Relaxed structures: P4/nmm SmSF(001) on F-43m BP(110)

6 cells of SmSF(001) on 6 of BP(110), with [100] along [1-1-1]; the film is strained by +1.4% and −4.4% in the plane and +1.6% along its normal. The learned potential PET-MAD placed the film on the substrate, for up to three pairs of terminations. DFT then relaxed up to 6 Å on each side of the interface, with the rest of the substrate held and the rest of the film rigid, and the same atoms of each slab alone.

The interface (84 B, 36 F, 84 P, 36 S and 36 Sm atoms), relaxed in r2SCAN+rVV10:
276
Lattice="6.4021 4.527 0 -6.4021 9.0539 0 0 0 56" pbc="T T F"
P 0.001 1.087 7.292
P -3.201 5.614 7.292
P 0.001 5.614 7.292
P 3.201 5.614 7.292
P -3.201 10.141 7.292
P 0.001 10.141 7.292
B 1.602 2.029 7.763
B -1.599 6.556 7.763
B 1.602 6.556 7.763
B 4.803 6.556 7.763
B -1.6 11.083 7.763
B 1.602 11.083 7.763
B 0 0.004 9.01
P -1.6 3.427 9.033
P 1.601 3.427 9.033
P 4.802 3.427 9.033
B -3.201 4.531 9.01
B 0 4.531 9.01
B 3.201 4.531 9.01
P -4.801 7.954 9.033
P -1.6 7.954 9.033
P 1.601 7.954 9.033
B -3.201 9.058 9.01
B 0 9.058 9.01
P 0.001 1.128 10.631
B -1.6 2.262 10.644
B 1.602 2.262 10.644
P -3.2 5.655 10.631
P 0.001 5.655 10.631
P 3.202 5.655 10.631
B -4.801 6.789 10.644
B -1.599 6.789 10.644
B 1.601 6.789 10.644
P -3.2 10.182 10.631
P 0.001 10.182 10.631
B -1.599 11.316 10.644
B 0 0 12.237
P -1.601 3.395 12.237
P 1.6 3.395 12.237
P 4.802 3.395 12.237
B -3.201 4.527 12.237
B 0 4.527 12.237
B 3.201 4.527 12.237
P -4.802 7.922 12.237
P -1.601 7.922 12.237
P 1.6 7.922 12.237
B -3.201 9.054 12.237
B 0 9.054 12.237
P 0 1.132 13.837
B -1.6 2.264 13.837
B 1.6 2.264 13.837
P -3.201 5.659 13.837
P 0 5.659 13.837
P 3.201 5.659 13.837
B -4.802 6.79 13.837
B -1.6 6.79 13.837
B 1.601 6.79 13.837
P -3.201 10.186 13.837
P 0 10.186 13.837
B -1.6 11.317 13.837
B 0 0 15.438
P -1.601 3.395 15.438
P 1.6 3.395 15.438
P 4.802 3.395 15.438
B -3.201 4.527 15.438
B 0 4.527 15.438
B 3.201 4.527 15.438
P -4.802 7.922 15.438
P -1.601 7.922 15.438
P 1.6 7.922 15.438
B -3.201 9.054 15.438
B 0 9.054 15.438
P 0 1.132 17.038
B -1.6 2.264 17.038
B 1.6 2.264 17.038
P -3.201 5.659 17.038
P 0 5.659 17.038
P 3.201 5.659 17.038
B -4.802 6.79 17.038
B -1.6 6.79 17.038
B 1.601 6.79 17.038
P -3.201 10.186 17.038
P 0 10.186 17.038
B -1.6 11.317 17.038
B 0 0 18.639
P -1.601 3.395 18.639
P 1.6 3.395 18.639
P 4.802 3.395 18.639
B -3.201 4.527 18.639
B 0 4.527 18.639
B 3.201 4.527 18.639
P -4.802 7.922 18.639
P -1.601 7.922 18.639
P 1.6 7.922 18.639
B -3.201 9.054 18.639
B 0 9.054 18.639
P 0 1.132 20.24
B -1.6 2.264 20.24
B 1.6 2.264 20.24
P -3.201 5.659 20.24
P 0 5.659 20.24
P 3.201 5.659 20.24
B -4.802 6.79 20.24
B -1.6 6.79 20.24
B 1.601 6.79 20.24
P -3.201 10.186 20.24
P 0 10.186 20.24
B -1.6 11.317 20.24
B 0 0 21.84
P -1.601 3.395 21.84
P 1.6 3.395 21.84
P 4.802 3.395 21.84
B -3.201 4.527 21.84
B 0 4.527 21.84
B 3.201 4.527 21.84
P -4.802 7.922 21.84
P -1.601 7.922 21.84
P 1.6 7.922 21.84
B -3.201 9.054 21.84
B 0 9.054 21.84
P -0.001 1.132 23.449
B -1.593 2.259 23.442
P -3.203 5.656 23.42
P -0.001 5.66 23.446
B -4.803 6.792 23.423
B -1.609 6.789 23.428
P 0.001 10.191 23.432
B -1.602 11.329 23.444
B 1.599 2.262 23.453
P 3.206 5.652 23.458
B 1.608 6.78 23.454
P -3.201 10.194 23.454
P -1.585 3.37 25.05
B -3.17 4.521 25.002
P -4.815 7.928 25.015
P -1.608 7.943 25.007
P 1.618 7.934 25.046
B 0 9.037 25.012
B 0 0.012 25.058
P 1.594 3.393 25.07
P 4.8 3.403 25.053
B 0.005 4.522 25.057
B 3.19 4.525 25.084
B -3.225 9.063 25.064
P -3.175 5.685 26.549
B 1.601 11.267 26.536
P -0.01 5.703 26.635
B -1.58 6.81 26.563
P -0.003 10.181 26.576
B -1.602 11.275 26.602
P 0.001 1.082 26.735
B 1.574 2.27 26.704
P 3.209 5.67 26.704
B 1.603 6.796 26.693
B 4.816 6.767 26.669
P -3.212 10.2 26.711
B -3.172 4.659 28.134
P 1.668 8.138 28.139
P -1.688 3.399 28.222
P 1.525 3.541 28.243
B -0.153 4.59 28.223
P -4.77 7.78 28.16
P -1.579 7.859 28.196
B -3.195 8.901 28.18
B -0.027 9.107 28.202
P -1.569 12.309 28.227
B 0.053 13.44 28.241
B 3.311 4.463 28.277
S 0.04 10.258 29.851
S -0.69 5.387 29.987
S 1.205 2.559 30.13
S 3.952 5.035 30.059
S 1.973 7.575 30.194
S -3.223 8.999 30.159
Sm -3.598 6.116 30.309
Sm -5.908 8.965 30.847
Sm -2.433 11.364 30.91
Sm -1.662 2.961 31.065
Sm -0.626 8.048 31.112
Sm 1.59 5.09 31.379
F -4.866 7.351 32.318
F -0.61 1.353 32.446
F -2.687 4.46 32.478
F -2.196 7.019 32.507
F -1.007 12.336 32.466
F 2.776 3.575 32.644
F 0.954 9.181 32.643
F -1.624 9.726 32.557
F -4.379 10.062 32.625
F -0.034 3.937 32.662
F 3.166 6.322 32.664
F 0.429 6.601 32.678
Sm -3.261 8.534 34.086
Sm -0.01 10.772 34.104
Sm 1.047 2.459 34.218
Sm 4.254 4.754 34.221
Sm -1.156 5.503 34.202
Sm 2.086 7.815 34.194
S -1.642 2.865 35.036
S 1.559 5.128 35.036
S -3.776 5.882 35.036
S -0.575 8.146 35.036
S -5.91 8.9 35.036
S -2.709 11.164 35.036
S 1.026 2.487 37.077
S 4.227 4.751 37.077
S -1.108 5.505 37.077
S 2.093 7.769 37.077
S -3.242 8.523 37.077
S -0.041 10.787 37.077
Sm -1.642 2.863 37.956
Sm 1.559 5.127 37.956
Sm -3.776 5.881 37.956
Sm -0.575 8.145 37.956
Sm -5.91 8.899 37.956
Sm -2.709 11.163 37.956
F -0.577 1.354 39.503
F 2.624 3.617 39.503
F -2.711 4.372 39.503
F 0.49 6.635 39.503
F -4.845 7.389 39.503
F -1.644 9.653 39.503
F -0.041 3.995 39.577
F 3.16 6.259 39.577
F -2.175 7.013 39.577
F 1.026 9.277 39.577
F -4.309 10.031 39.577
F -1.108 12.295 39.577
Sm 1.025 2.487 41.123
Sm 4.226 4.751 41.123
Sm -1.109 5.505 41.123
Sm 2.092 7.769 41.123
Sm -3.243 8.523 41.123
Sm -0.042 10.787 41.123
S -1.642 2.865 42.002
S 1.559 5.128 42.002
S -3.776 5.882 42.002
S -0.575 8.146 42.002
S -5.91 8.9 42.002
S -2.709 11.164 42.002
S 1.026 2.487 44.043
S 4.227 4.751 44.043
S -1.108 5.505 44.043
S 2.093 7.769 44.043
S -3.242 8.523 44.043
S -0.041 10.787 44.043
Sm -1.643 2.863 44.862
Sm 1.558 5.126 44.862
Sm -3.777 5.881 44.862
Sm -0.576 8.144 44.862
Sm -5.911 8.899 44.862
Sm -2.71 11.162 44.862
F -0.569 1.357 46.38
F 2.632 3.621 46.38
F -0.031 4.003 46.446
F -2.703 4.375 46.38
F 3.17 6.266 46.446
F 0.498 6.639 46.38
F -2.165 7.021 46.446
F -4.837 7.393 46.38
F 1.036 9.284 46.446
F -1.636 9.657 46.38
F -4.299 10.039 46.446
F -1.098 12.302 46.446
Sm 1.036 2.493 47.944
Sm 4.237 4.757 47.944
Sm -1.098 5.511 47.944
Sm 2.103 7.775 47.944
Sm -3.232 8.529 47.944
Sm -0.031 10.793 47.944
S -1.63 2.872 48.892
S 1.571 5.135 48.892
S -3.764 5.89 48.892
S -0.563 8.153 48.892
S -5.898 8.908 48.892
S -2.697 11.171 48.892

The strained slab of P4/nmm SmSF(001) alone (36 F, 36 S and 36 Sm atoms), relaxed in r2SCAN+rVV10:
108
Lattice="6.4021 4.527 0 -6.4021 9.0539 0 0 0 32" pbc="T T F"
S 0.99 2.467 6.498
S 4.191 4.731 6.497
S -1.144 5.485 6.497
S 2.057 7.749 6.497
S -3.278 8.503 6.498
S -0.077 10.767 6.498
Sm -1.677 2.845 7.471
Sm 1.524 5.108 7.471
Sm -3.811 5.862 7.471
Sm -0.61 8.126 7.471
Sm -5.946 8.88 7.471
Sm -2.744 11.144 7.471
F -0.611 1.335 9.027
F 2.59 3.598 9.027
F -2.745 4.353 9.027
F 0.456 6.616 9.027
F -4.879 7.371 9.027
F -1.678 9.634 9.027
F -0.078 3.978 9.064
F 3.123 6.241 9.064
F -2.212 6.996 9.064
F 0.989 9.259 9.064
F -4.346 10.014 9.064
F -1.145 12.277 9.064
Sm 0.988 2.468 10.623
Sm 4.189 4.732 10.623
Sm -1.146 5.486 10.623
Sm 2.055 7.75 10.623
Sm -3.28 8.504 10.623
Sm -0.079 10.768 10.623
S -1.68 2.845 11.499
S 1.521 5.109 11.499
S -3.814 5.863 11.499
S -0.613 8.127 11.499
S -5.948 8.881 11.499
S -2.747 11.145 11.499
S 0.988 2.468 13.54
S 4.189 4.732 13.54
S -1.146 5.486 13.54
S 2.055 7.75 13.54
S -3.28 8.504 13.54
S -0.079 10.768 13.54
Sm -1.68 2.844 14.419
Sm 1.521 5.108 14.419
Sm -3.814 5.862 14.419
Sm -0.613 8.126 14.419
Sm -5.948 8.88 14.419
Sm -2.747 11.144 14.419
F -0.615 1.335 15.966
F 2.586 3.598 15.966
F -0.08 3.976 16.04
F -2.749 4.352 15.966
F 3.121 6.24 16.04
F 0.452 6.616 15.966
F -2.214 6.994 16.04
F -4.883 7.37 15.966
F 0.987 9.258 16.04
F -1.682 9.634 15.966
F -4.348 10.012 16.04
F -1.147 12.276 16.04
Sm 0.987 2.468 17.586
Sm 4.188 4.732 17.586
Sm -1.147 5.486 17.586
Sm 2.054 7.75 17.586
Sm -3.281 8.504 17.586
Sm -0.08 10.768 17.586
S -1.68 2.845 18.465
S 1.521 5.109 18.465
S -3.814 5.863 18.465
S -0.613 8.127 18.465
S -5.948 8.881 18.465
S -2.747 11.145 18.465
S 0.988 2.468 20.506
S 4.189 4.732 20.506
S -1.146 5.486 20.506
S 2.055 7.75 20.506
S -3.28 8.504 20.506
S -0.079 10.768 20.506
Sm -1.681 2.844 21.325
Sm 1.52 5.107 21.325
Sm -3.815 5.862 21.325
Sm -0.614 8.125 21.325
Sm -5.949 8.88 21.325
Sm -2.748 11.143 21.325
F -0.607 1.338 22.843
F 2.594 3.602 22.843
F -2.742 4.356 22.843
F 0.46 6.62 22.843
F -4.875 7.374 22.843
F -1.675 9.638 22.843
F -0.069 3.983 22.909
F 3.132 6.247 22.909
F -2.203 7.002 22.909
F 0.998 9.265 22.909
F -4.337 10.02 22.909
F -1.136 12.283 22.909
Sm 0.998 2.474 24.407
Sm 4.199 4.738 24.407
Sm -1.136 5.492 24.407
Sm 2.065 7.756 24.407
Sm -3.27 8.51 24.407
Sm -0.069 10.774 24.407
S -1.668 2.853 25.355
S 1.533 5.116 25.355
S -3.802 5.871 25.355
S -0.601 8.134 25.355
S -5.936 8.889 25.355
S -2.735 11.152 25.355
